Relaxed structures: R-3m Pt3Te4(0001) on Amm2 La4O4Se3(100)

4 cells of Pt3Te4(0001) on 2 of La4O4Se3(100), with [1-210] along [010]; the film is strained by +2.4% and −5.0% in the plane and +2.7% along its normal. The learned potential PET-MAD placed the film on the substrate, for up to three pairs of terminations. DFT then relaxed up to 6 Å on each side of the interface, with the rest of the substrate held and the rest of the film rigid, and the same atoms of each slab alone.

The interface (24 La, 24 O, 12 Pt, 18 Se and 16 Te atoms), relaxed in r2SCAN+rVV10:
94
Lattice="4.092 0 0 0 13.1573 0 0 0 51.2" pbc="T T F"
Se 0.004 4.23 6.766
La 2.042 6.56 7.05
O 4.091 7.724 7
La 2.044 2.468 8.665
O 0.001 1.398 8.861
La 4.089 9.019 8.927
O 2.045 7.853 8.979
Se 4.092 4.755 9.57
Se 2.048 11.379 9.675
La 4.091 0.333 10.888
O 2.045 1.597 10.954
O 4.09 8.06 11.043
La 2.046 6.714 11.068
Se 0 4.714 12.201
Se 2.046 11.293 12.201
O 0 1.182 13.145
O 2.046 7.76 13.145
La 2.046 2.442 13.206
La 0 9.021 13.206
La 0 0 15.225
O 2.046 1.143 15.225
Se 0 4.079 15.225
La 2.046 6.578 15.225
O 0 7.721 15.225
Se 2.046 10.658 15.225
La 2.046 2.442 17.244
La 0 9.021 17.244
O 0 1.182 17.306
O 2.046 7.76 17.306
Se 0 4.714 18.249
Se 2.046 11.293 18.249
La 0 0.24 19.493
O 2.046 1.531 19.493
La 2.046 6.819 19.493
O 0 8.11 19.493
Se 0 4.714 20.736
Se 2.046 11.293 20.736
O 0 1.182 21.679
La 2.046 2.442 21.741
O 2.046 7.76 21.679
La 0 9.021 21.741
La 0 0 23.76
O 2.046 1.143 23.76
Se 0 4.079 23.76
La 2.046 6.578 23.76
O 0 7.721 23.76
Se 2.046 10.658 23.76
O 0 1.182 25.84
La 2.046 2.442 25.779
O 2.046 7.76 25.84
La 0 9.021 25.779
Se 2.046 11.295 26.731
Se 0 4.633 26.99
La 0 0.163 27.956
O 2.046 1.494 27.958
O 0.001 8.177 28.039
La 2.046 6.917 28.117
Se 2.047 11.334 29.328
Se 0.001 4.87 29.456
O 0.001 1.302 30.064
La 2.047 2.472 30.079
O 2.047 7.999 30.143
La 0.001 9.051 30.314
O 2.047 1.251 32.026
Se 2.047 10.892 32.047
La 0.001 0.162 32.128
Te 4.089 2.371 34.838
Te 2.043 5.615 34.805
Te 4.089 8.89 34.826
Te 2.043 12.17 34.951
Pt 4.089 0.086 36.092
Pt 2.043 3.352 36.085
Pt 4.089 6.608 36.064
Pt 2.043 9.888 36.114
Pt 2.043 1.091 37.594
Pt 4.089 4.367 37.58
Pt 2.043 7.637 37.565
Pt 4.089 10.961 37.588
Te 4.089 2.096 38.843
Te 2.043 5.369 38.829
Te 4.089 8.658 38.798
Te 2.043 11.96 38.843
Te 2.04 3.161 41.522
Te 4.086 6.45 41.522
Te 2.04 9.739 41.522
Te 4.086 13.029 41.522
Pt 2.041 0.91 42.939
Pt 4.087 4.199 42.939
Pt 2.041 7.488 42.939
Pt 4.087 10.778 42.939
Te 4.089 1.948 44.379
Te 2.043 5.238 44.379
Te 4.089 8.527 44.379
Te 2.043 11.816 44.379

The strained slab of R-3m Pt3Te4(0001) alone (12 Pt and 16 Te atoms), relaxed in r2SCAN+rVV10:
28
Lattice="4.092 0 0 0 13.1573 0 0 0 23.04" pbc="T T F"
Te 4.089 2.3 6.759
Te 2.043 5.589 6.759
Te 4.089 8.878 6.759
Te 2.043 12.168 6.76
Pt 4.089 0.021 7.996
Pt 2.043 3.31 7.996
Pt 4.089 6.6 7.996
Pt 2.043 9.889 7.997
Pt 2.043 1.056 9.493
Pt 4.089 4.345 9.492
Pt 2.043 7.635 9.492
Pt 4.089 10.924 9.492
Te 4.089 2.064 10.74
Te 2.043 5.353 10.739
Te 4.089 8.643 10.74
Te 2.043 11.932 10.74
Te 2.041 3.107 13.464
Te 4.087 6.396 13.464
Te 2.041 9.685 13.464
Te 4.087 12.974 13.464
Pt 2.041 0.855 14.88
Pt 4.087 4.145 14.88
Pt 2.041 7.434 14.88
Pt 4.087 10.723 14.88
Te 4.09 1.894 16.321
Te 2.044 5.183 16.321
Te 4.09 8.473 16.321
Te 2.044 11.762 16.321

The interface (24 La, 24 O, 12 Pt, 18 Se and 16 Te atoms), relaxed in r2SCAN+rVV10:
94
Lattice="4.092 0 0 0 13.1573 0 0 0 51.2" pbc="T T F"
Se 0.004 4.23 6.806
O 4.091 7.724 7.04
La 2.042 6.56 7.09
La 2.044 2.468 8.705
O 0.001 1.398 8.901
O 2.045 7.853 9.019
La 4.089 9.019 8.967
Se 4.092 4.755 9.61
Se 2.048 11.379 9.715
La 4.091 0.333 10.928
O 2.045 1.597 10.994
La 2.046 6.714 11.108
O 4.09 8.06 11.083
Se 0 4.714 12.242
Se 2.046 11.293 12.242
O 0 1.182 13.185
La 2.046 2.442 13.246
O 2.046 7.76 13.185
La 0 9.021 13.246
La 0 0 15.265
O 2.046 1.143 15.265
Se 0 4.079 15.265
La 2.046 6.578 15.265
O 0 7.721 15.265
Se 2.046 10.658 15.265
O 0 1.182 17.346
La 2.046 2.442 17.284
O 2.046 7.76 17.346
La 0 9.021 17.284
Se 0 4.714 18.289
Se 2.046 11.293 18.289
La 0 0.24 19.533
O 2.046 1.531 19.533
La 2.046 6.819 19.533
O 0 8.11 19.533
Se 0 4.714 20.776
Se 2.046 11.293 20.776
O 0 1.182 21.719
O 2.046 7.76 21.719
La 2.046 2.442 21.781
La 0 9.021 21.781
La 0 0 23.8
O 2.046 1.143 23.8
Se 0 4.079 23.8
La 2.046 6.578 23.8
O 0 7.721 23.8
Se 2.046 10.658 23.8
La 2.046 2.442 25.819
La 0 9.021 25.819
O 0 1.182 25.88
O 2.046 7.76 25.88
Se 2.043 11.293 26.798
Se 4.091 4.627 27.025
La 4.09 0.152 27.983
O 2.043 1.488 27.993
O 0 8.167 28.076
La 2.045 6.907 28.15
Se 2.048 11.322 29.393
Se 4.088 4.86 29.495
O 4.085 1.29 30.085
La 2.039 2.458 30.108
O 2.047 7.973 30.179
La 0 9.028 30.357
O 2.035 1.198 32.03
La 4.083 0.095 32.099
Se 2.057 10.814 32.139
Te 1.871 5.643 34.845
Te 3.921 2.368 34.932
Te 3.918 8.951 34.854
Te 1.862 12.279 35.016
Pt 1.87 3.417 36.323
Pt 3.916 6.69 36.272
Pt 1.87 9.978 36.304
Pt 3.909 0.147 36.429
Te 3.917 4.463 37.72
Te 1.869 7.722 37.673
Te 3.916 11.005 37.749
Te 1.857 1.203 37.815
Te 3.914 2.235 40.389
Te 1.868 5.525 40.389
Te 3.914 8.814 40.389
Te 1.868 12.104 40.389
Pt 1.868 3.253 41.653
Pt 3.914 6.543 41.653
Pt 1.868 9.832 41.653
Pt 3.914 13.121 41.653
Pt 1.87 0.996 43.141
Pt 3.916 4.285 43.141
Pt 1.87 7.575 43.141
Pt 3.916 10.864 43.141
Te 3.916 2.007 44.387
Te 1.87 5.297 44.387
Te 3.916 8.586 44.387
Te 1.87 11.875 44.387

The strained slab of R-3m Pt3Te4(0001) alone (12 Pt and 16 Te atoms), relaxed in r2SCAN+rVV10:
28
Lattice="4.092 0 0 0 13.1573 0 0 0 23.04" pbc="T T F"
Te 3.903 2.347 6.784
Te 1.857 5.636 6.784
Te 3.903 8.926 6.784
Te 1.857 12.215 6.784
Pt 3.903 0.097 8.205
Pt 1.857 3.386 8.205
Pt 3.903 6.675 8.205
Pt 1.857 9.964 8.205
Te 1.857 1.135 9.608
Te 3.903 4.425 9.608
Te 1.857 7.714 9.608
Te 3.903 11.003 9.608
Te 3.911 2.176 12.321
Te 1.865 5.465 12.321
Te 3.911 8.755 12.321
Te 1.865 12.044 12.321
Pt 1.865 3.194 13.586
Pt 3.911 6.483 13.586
Pt 1.865 9.773 13.586
Pt 3.911 13.062 13.586
Pt 1.867 0.937 15.074
Pt 3.913 4.226 15.074
Pt 1.867 7.515 15.074
Pt 3.913 10.805 15.074
Te 3.913 1.948 16.32
Te 1.868 5.237 16.32
Te 3.913 8.527 16.32
Te 1.868 11.816 16.32
